Relaxed crystal structures

Cu7Ga (Fm-3m), relaxed in r2SCAN:
{"group": "Fm-3m", "cell": {"a": 7.226}, "sites": [["Cu", "4a", 0, 0, 0], ["Cu", "24d", 0, 0.25, 0.25], ["Ga", "4b", 0.5, 0.5, 0.5]]}

YCu9Ga2 (I41/amd), relaxed in r2SCAN:
{"group": "I4_1/amd", "origin": 2, "cell": {"a": 9.985, "c": 6.544}, "sites": [["Y", "4a", 0, 0.75, 0.125], ["Cu", "4b", 0, 0.25, 0.375], ["Cu", "32i", 0.1223, 0.0415, 0.1802], ["Ga", "8d", 0, 0, 0.5]]}

SrCu2Ga (R-3m), relaxed in r2SCAN:
{"group": "R-3m", "cell": {"a": 4.239, "c": 15.982}, "sites": [["Sr", "3a", 0, 0, 0], ["Cu", "6c", 0, 0, 0.1882], ["Ga", "3b", 0, 0, 0.5]]}

Cu8Ga (I4/mmm), relaxed in r2SCAN:
{"group": "I4/mmm", "cell": {"a": 7.636, "c": 3.628}, "sites": [["Cu", "8h", 0.332, 0.332, 0], ["Cu", "8i", 0.3352, 0, 0], ["Ga", "2a", 0, 0, 0]]}

CaCu9Ga2 (I41/amd), relaxed in r2SCAN:
{"group": "I4_1/amd", "origin": 2, "cell": {"a": 10.029, "c": 6.56}, "sites": [["Ca", "4a", 0, 0.75, 0.125], ["Cu", "4b", 0, 0.25, 0.375], ["Cu", "32i", 0.1227, 0.041, 0.182], ["Ga", "8d", 0, 0, 0.5]]}
